Relaxed point defects in Ba2ZrSe2S2 (I4/mmm)

Each is one defect in a periodic cell, named by the atoms that it adds and removes. Nearby atoms may have rearranged, and its site needn't be the most stable one. Unless it was free, the lattice is the bulk crystal's, which may come from another functional.

Zr in place of one Se atom (Ba16S16Se15Zr9, charge +2, atomic moments summing to 1.4 μB), relaxed in r2SCAN:
56
Lattice="-9.9879 0 0 0 -9.9879 0 -4.9939 -4.9939 16.4713" pbc="T T T"
Zr -4.982 -9.99 0.168
Zr -9.982 -5.001 0.168
S -7.699 -9.988 0.449
S -2.28 -9.987 0.476
S -9.985 -7.704 0.472
S -9.983 -2.284 0.453
Zr -9.978 -9.993 2.014
Ba -7.271 -7.283 2.317
Ba -2.706 -7.277 2.296
Ba -7.271 -2.712 2.289
Ba -2.701 -2.713 2.317
Se -4.99 -4.994 2.73
Se -5.002 -9.988 2.772
Se -9.985 -4.985 2.772
Se -7.559 -7.557 5.48
Se -2.424 -7.563 5.477
Se -7.551 -2.437 5.475
Se -2.43 -2.429 5.481
Ba -4.988 -9.991 5.981
Ba -9.984 -4.997 5.981
Ba -4.992 -4.995 5.965
Ba -9.986 -9.989 6.088
S -4.993 -7.505 8.144
S -2.483 -4.995 8.144
Zr -12.473 -12.478 8.224
Zr -12.476 -7.5 8.216
Zr -7.498 -7.502 8.222
S -7.502 -4.997 8.152
Zr -7.496 -2.491 8.211
S -4.99 -2.486 8.151
S -12.492 -9.989 8.264
S -7.477 -9.99 8.254
S -9.987 -7.483 8.263
S -9.986 -2.51 8.255
Ba -4.989 -4.999 10.207
Ba -9.987 -9.989 10.468
Ba -4.992 -9.989 10.555
Ba -9.985 -4.995 10.556
Se -12.502 -12.512 10.934
Se -7.475 -12.5 10.926
Se -12.511 -7.463 10.932
Se -7.464 -7.475 10.932
Se -5.024 -4.977 13.297
Se -9.986 -9.989 13.709
Se -4.986 -9.992 13.912
Se -9.98 -4.998 13.912
Ba -7.585 -12.389 14.144
Ba -12.393 -12.406 14.164
Ba -12.387 -7.586 14.154
Ba -7.569 -7.581 14.162
Zr -4.995 -4.99 15.742
S -9.98 -12.495 16.448
S -12.487 -9.993 16.448
Zr -9.982 -9.99 16.378
S -7.477 -9.991 16.447
S -9.979 -7.485 16.448

Zr in place of one Se atom (Ba16S16Se15Zr9, charge +4, atomic moments summing to 1.3 μB), loosely relaxed in r2SCAN:
56
Lattice="-9.9879 0 0 0 -9.9879 0 -4.9939 -4.9939 16.4713" pbc="T T T"
Zr -5.017 -9.987 0.162
Zr -9.986 -4.976 0.162
S -7.706 -9.991 0.493
S -2.27 -9.996 0.501
S -9.975 -7.715 0.498
S -9.98 -2.279 0.496
Zr -9.982 -9.991 2.124
Ba -7.256 -7.257 2.346
Ba -2.727 -7.259 2.327
Ba -7.247 -2.738 2.334
Ba -2.727 -2.728 2.343
Se -4.992 -9.986 2.737
Se -9.987 -4.994 2.738
Se -4.989 -4.994 2.705
Se -2.357 -7.629 5.449
Se -7.62 -7.626 5.454
Se -7.617 -2.369 5.451
Se -2.361 -2.368 5.455
Ba -4.986 -9.991 5.977
Ba -9.982 -4.999 5.978
Ba -4.987 -4.998 5.959
Ba -9.984 -9.992 6.252
S -4.99 -7.496 8.094
S -7.488 -4.998 8.097
S -2.49 -4.997 8.095
S -4.988 -2.497 8.098
Zr -12.474 -7.501 8.215
Zr -7.493 -7.502 8.219
Zr -12.473 -2.493 8.22
Zr -7.492 -2.494 8.218
S -12.501 -9.99 8.294
S -7.463 -9.992 8.291
S -9.984 -7.473 8.295
S -9.982 -2.523 8.292
Ba -4.987 -4.998 10.215
Ba -9.986 -9.989 10.471
Ba -4.99 -9.988 10.527
Ba -9.985 -4.997 10.527
Se -12.533 -12.54 10.921
Se -7.439 -12.537 10.921
Se -12.537 -7.438 10.921
Se -7.434 -7.443 10.92
Se -5.009 -4.985 13.384
Se -9.985 -9.988 13.712
Se -4.99 -9.983 13.938
Se -9.99 -4.996 13.938
Ba -12.378 -12.373 14.08
Ba -7.609 -12.367 14.076
Ba -12.368 -7.608 14.076
Ba -7.601 -7.597 14.08
Zr -4.999 -4.989 15.804
S -9.984 -12.491 16.438
S -12.487 -9.992 16.439
Zr -9.986 -9.987 16.365
S -7.482 -9.988 16.438
S -9.98 -7.486 16.439

Zr in place of one Se atom (Ba16S16Se15Zr9, charge +6), relaxed in r2SCAN:
56
Lattice="-9.9879 0 0 0 -9.9879 0 -4.9939 -4.9939 16.4713" pbc="T T T"
Zr -4.848 -9.988 0.043
S -4.745 -7.518 0.04
S -4.753 -2.48 0.031
S -7.397 -9.987 0.128
S -9.89 -7.538 0.069
S -9.887 -2.45 0.091
S -2.214 -9.994 1.156
Ba -2.322 -6.928 2.063
Ba -2.331 -3.068 2.076
Ba -7.31 -7.289 2.293
Ba -7.305 -2.713 2.286
Se -9.796 -4.997 2.632
Se -4.89 -5 2.638
Se -5.377 -9.997 2.909
Zr -2.969 -9.99 3.583
Se -2.51 -8.027 5.082
Se -2.509 -1.963 5.087
Se -7.559 -7.537 5.504
Se -7.56 -2.455 5.504
Ba -9.856 -4.996 5.919
Ba -5.165 -4.995 5.912
Ba -9.875 -9.99 6.143
Ba -5.292 -9.986 6.239
S -2.534 -4.992 7.79
S -10.06 -7.457 8.142
S -5 -7.454 8.146
S -10.061 -2.528 8.148
S -5.001 -2.536 8.141
Zr -7.536 -7.472 8.235
S -7.533 -4.995 8.209
Zr -7.539 -2.516 8.232
S -7.562 -9.988 8.339
S -2.536 -9.986 8.266
Zr -12.519 -12.514 8.461
Zr -12.516 -7.457 8.46
Ba -5.103 -4.989 10.424
Ba -9.98 -9.99 10.476
Ba -5.06 -9.987 10.482
Ba -9.894 -4.999 10.519
Se -7.51 -12.504 10.896
Se -7.504 -7.473 10.897
Se -12.507 -12.671 10.977
Se -12.508 -7.303 10.976
Se -9.964 -9.99 13.691
Se -4.753 -9.99 13.697
Se -5.077 -4.997 13.762
Se -9.692 -5.004 13.934
Ba -7.413 -12.393 14.033
Ba -7.394 -7.584 14.035
Ba -12.314 -12.483 14.201
Ba -12.315 -7.497 14.2
S -7.336 -9.988 16.155
Zr -14.839 -4.995 16.238
Zr -14.795 -9.986 16.286
Zr -9.867 -9.988 16.298
S -12.333 -9.997 16.408

Zr in place of one Se atom (Ba16S16Se15Zr9, charge +3, atomic moments summing to 0.7 μB), loosely relaxed in r2SCAN:
56
Lattice="-9.9879 0 0 0 -9.9879 0 -4.9939 -4.9939 16.4713" pbc="T T T"
Zr -5.01 -9.988 0.17
Zr -9.986 -4.981 0.17
S -7.697 -9.987 0.493
S -2.282 -9.995 0.501
S -9.977 -7.703 0.499
S -9.985 -2.287 0.496
Zr -9.98 -9.991 2.072
Ba -7.278 -7.278 2.343
Ba -2.704 -7.281 2.327
Ba -7.271 -2.714 2.332
Ba -2.707 -2.707 2.341
Se -4.989 -4.993 2.7
Se -4.994 -9.986 2.756
Se -9.987 -4.991 2.756
Se -7.573 -7.577 5.47
Se -2.405 -7.581 5.467
Se -7.567 -2.42 5.47
Se -2.409 -2.415 5.471
Ba -4.987 -9.992 5.985
Ba -9.981 -4.998 5.986
Ba -4.989 -4.998 5.965
Ba -9.984 -9.991 6.121
S -4.99 -7.503 8.128
S -7.496 -4.998 8.134
S -2.484 -4.997 8.127
S -4.989 -2.49 8.133
Zr -12.473 -7.502 8.209
Zr -7.495 -7.503 8.215
Zr -12.472 -2.492 8.216
Zr -7.494 -2.493 8.213
S -12.491 -9.99 8.265
S -7.474 -9.992 8.261
S -9.985 -7.484 8.266
S -9.983 -2.512 8.262
Ba -4.985 -4.998 10.211
Ba -9.986 -9.991 10.461
Ba -4.991 -9.989 10.534
Ba -9.985 -4.996 10.533
Se -12.51 -12.518 10.923
Se -7.46 -12.514 10.923
Se -12.516 -7.458 10.923
Se -7.455 -7.466 10.922
Se -5 -4.991 13.325
Se -9.985 -9.989 13.712
Se -4.99 -9.987 13.934
Se -9.987 -4.996 13.933
Ba -12.396 -12.394 14.107
Ba -7.591 -12.385 14.1
Ba -12.387 -7.59 14.099
Ba -7.581 -7.58 14.106
Zr -4.999 -4.989 15.778
S -9.985 -12.489 16.447
S -12.486 -9.991 16.447
Zr -9.986 -9.988 16.363
S -7.485 -9.988 16.447
S -9.983 -7.488 16.447

Zr in place of one Se atom (Ba16S16Se15Zr9, charge +5, atomic moments summing to 0.6 μB), relaxed in r2SCAN:
56
Lattice="-9.9879 0 0 0 -9.9879 0 -4.9939 -4.9939 16.4713" pbc="T T T"
Zr -4.869 -9.991 0.048
S -4.758 -7.518 0.027
S -4.768 -2.48 0.03
S -7.397 -9.986 0.123
S -9.877 -7.536 0.074
S -9.888 -2.456 0.064
S -2.196 -9.989 1.187
Ba -2.321 -6.923 2.026
Ba -2.33 -3.068 2.036
Ba -7.307 -7.277 2.242
Ba -7.3 -2.715 2.231
Se -9.791 -4.989 2.645
Se -4.89 -5.001 2.654
Se -5.386 -9.991 2.924
Zr -2.976 -9.987 3.572
Se -2.501 -8.02 5.075
Se -2.504 -1.968 5.079
Se -7.559 -7.537 5.505
Se -7.557 -2.455 5.505
Ba -9.864 -4.997 5.9
Ba -5.164 -4.994 5.891
Ba -9.884 -9.992 6.139
Ba -5.282 -9.986 6.237
S -2.539 -4.993 7.789
S -10.061 -7.457 8.146
S -5.001 -2.538 8.147
Zr -7.536 -7.473 8.235
S -5 -7.452 8.15
S -7.536 -4.996 8.211
S -10.062 -2.529 8.151
Zr -7.539 -2.517 8.231
S -7.565 -9.989 8.336
S -2.539 -9.987 8.277
Zr -12.518 -12.518 8.469
Zr -12.515 -7.457 8.468
Ba -9.976 -9.992 10.497
Ba -5.067 -9.988 10.503
Ba -5.111 -4.988 10.454
Ba -9.884 -5.001 10.556
Se -7.511 -12.501 10.895
Se -7.502 -7.477 10.898
Se -12.504 -12.676 10.979
Se -12.508 -7.299 10.978
Se -9.958 -9.989 13.675
Se -4.751 -9.998 13.68
Se -5.08 -4.991 13.752
Se -9.696 -5.006 13.918
Ba -7.408 -12.397 14.065
Ba -7.394 -7.582 14.069
Ba -12.317 -12.484 14.246
Ba -12.315 -7.498 14.242
S -7.335 -9.989 16.142
Zr -14.831 -4.998 16.24
Zr -14.789 -9.984 16.284
Zr -9.866 -9.998 16.298
S -12.331 -9.991 16.392

Zr in place of one Ba atom (Ba15S16Se16Zr9, charge +2), relaxed in r2SCAN:
56
Lattice="-9.9879 0 0 0 -9.9879 0 -4.9939 -4.9939 16.4713" pbc="T T T"
Zr -4.993 -9.985 0.038
Zr -9.987 -4.992 0.039
Zr -4.993 -4.991 0.017
S -7.515 -9.984 0.052
S -2.47 -9.989 0.054
S -9.984 -7.515 0.051
S -4.99 -7.484 0.054
S -7.484 -4.993 0.053
S -2.501 -4.992 0.053
S -9.987 -2.47 0.057
S -4.991 -2.501 0.052
Ba -7.497 -7.496 2.311
Ba -2.488 -7.496 2.307
Ba -7.495 -2.488 2.31
Ba -2.489 -2.487 2.317
Se -4.995 -9.985 2.742
Se -9.986 -4.994 2.742
Se -9.983 -9.984 2.764
Se -4.994 -4.992 2.788
Zr -9.986 -9.978 5.228
Se -8.036 -8.031 5.565
Se -1.957 -8.032 5.557
Se -8.041 -1.947 5.56
Se -1.944 -1.939 5.566
Ba -5.005 -9.992 5.971
Ba -9.995 -5.003 5.97
Ba -5.012 -5.015 5.965
S -5.008 -7.463 7.909
S -7.469 -5.005 7.904
S -2.543 -4.994 7.891
S -4.996 -2.542 7.885
Zr -7.531 -12.459 8.277
Zr -12.452 -12.449 8.27
Zr -12.459 -7.53 8.283
Zr -7.539 -7.537 8.297
S -7.398 -9.997 8.484
S -2.615 -9.988 8.477
S -10 -7.4 8.482
S -9.991 -2.608 8.479
Ba -4.998 -4.992 10.355
Ba -10.002 -9.998 10.504
Ba -5.003 -9.986 10.596
Ba -9.994 -4.997 10.594
Se -12.627 -12.614 10.921
Se -7.361 -12.617 10.923
Se -12.623 -7.354 10.926
Se -7.364 -7.35 10.936
Se -4.991 -4.996 13.661
Se -9.985 -9.991 13.763
Se -4.989 -9.984 13.823
Se -9.987 -4.995 13.823
Ba -12.452 -12.454 14.197
Ba -7.521 -12.453 14.2
Ba -12.451 -7.523 14.203
Ba -7.521 -7.523 14.203
Zr -4.993 -4.992 16.185

One Zr vacancy (Ba32S32Se32Zr15, charge -4), relaxed in r2SCAN:
111
Lattice="-9.9879 -9.9879 0 9.9879 -9.9879 0 0 0 16.4713" pbc="T T T"
S 0.001 -17.505 0
Zr 0.001 -15.114 0
S -2.498 -14.977 0
S 2.5 -14.977 0
S -4.98 -12.489 0
S 0.001 -12.49 0
S 4.982 -12.489 -0.001
S -7.515 -9.99 -0.001
Zr -5.125 -9.991 -0.001
S -2.498 -9.99 0
Zr 0.001 -9.99 -0.001
S 2.501 -9.99 0
Zr 5.128 -9.99 0
S 7.517 -9.99 0
S -4.98 -7.491 0
S 0.001 -7.49 0
S 4.982 -7.491 0
Zr -4.993 -4.997 -0.001
S -2.498 -5.003 -0.001
S 2.5 -5.003 0
Zr 4.995 -4.997 -0.001
Zr 0.002 -4.865 0
S 0.001 -2.475 0
Ba -2.497 -12.489 2.231
Ba 2.5 -12.489 2.231
Ba -7.65 -7.654 2.221
Ba 7.652 -7.653 2.222
Ba -2.497 -7.492 2.231
Ba 2.5 -7.491 2.231
Ba -2.336 -2.34 2.221
Ba 2.337 -2.339 2.221
Se 0.001 -14.957 2.74
Se -4.967 -9.991 2.74
Se 0.002 -9.99 2.74
Se 4.97 -9.99 2.74
Se -4.991 -4.995 2.714
Se 0.002 -5.023 2.74
Se 4.996 -4.996 2.714
Se 0.002 -0.002 2.971
Se -2.492 -12.482 5.523
Se 2.492 -12.482 5.523
Se -7.462 -7.463 5.537
Se -2.492 -7.498 5.523
Se 2.492 -7.498 5.523
Se 7.463 -7.464 5.537
Se -2.525 -2.527 5.537
Se 2.526 -2.528 5.536
Ba 0.001 -14.985 5.928
Ba -4.995 -9.99 5.927
Ba 0.001 -9.99 5.929
Ba 4.996 -9.99 5.928
Ba -4.993 -4.996 5.911
Ba 0.001 -4.995 5.928
Ba 4.994 -4.996 5.912
Ba 0 -0.002 6.009
S 0.001 -17.454 8.234
S -2.499 -14.974 8.235
S 2.501 -14.974 8.235
S -4.984 -12.489 8.235
Zr -2.498 -12.489 8.235
S 0.001 -12.485 8.235
Zr 2.5 -12.488 8.235
S 4.985 -12.489 8.235
S -7.463 -9.99 8.234
S -2.494 -9.99 8.235
S 2.496 -9.99 8.235
S 7.464 -9.99 8.234
Zr -7.483 -7.485 8.235
S -4.984 -7.49 8.234
Zr -2.498 -7.491 8.235
S 0.001 -7.495 8.235
Zr 2.5 -7.491 8.235
S 4.985 -7.49 8.235
Zr 7.484 -7.485 8.236
S -2.499 -5.005 8.234
S 2.5 -5.005 8.235
Zr -2.503 -2.507 8.235
S 0.001 -2.525 8.234
Zr 2.505 -2.506 8.234
Ba 0.001 -14.985 10.542
Ba -4.995 -9.99 10.542
Ba 0.001 -9.99 10.542
Ba 4.997 -9.99 10.542
Ba 0.001 -4.994 10.542
Ba 0.002 -0.002 10.46
Ba -4.993 -4.996 10.558
Ba 4.995 -4.996 10.558
Se -2.49 -12.481 10.948
Se 2.493 -12.481 10.948
Se -7.46 -7.464 10.934
Se -2.49 -7.498 10.947
Se 2.493 -7.498 10.948
Se 7.463 -7.463 10.934
Se -2.524 -2.529 10.934
Se 2.527 -2.527 10.934
Se 0 -0.002 13.5
Se 0.001 -14.957 13.731
Se -4.968 -9.99 13.731
Se 0 -9.99 13.729
Se 4.97 -9.99 13.73
Se 0.001 -5.023 13.731
Se -4.995 -4.996 13.755
Se 4.993 -4.995 13.756
Ba -2.497 -12.489 14.239
Ba 2.499 -12.489 14.239
Ba -7.649 -7.652 14.25
Ba 7.652 -7.653 14.25
Ba -2.497 -7.492 14.239
Ba 2.5 -7.492 14.239
Ba -2.336 -2.34 14.25
Ba 2.338 -2.34 14.249
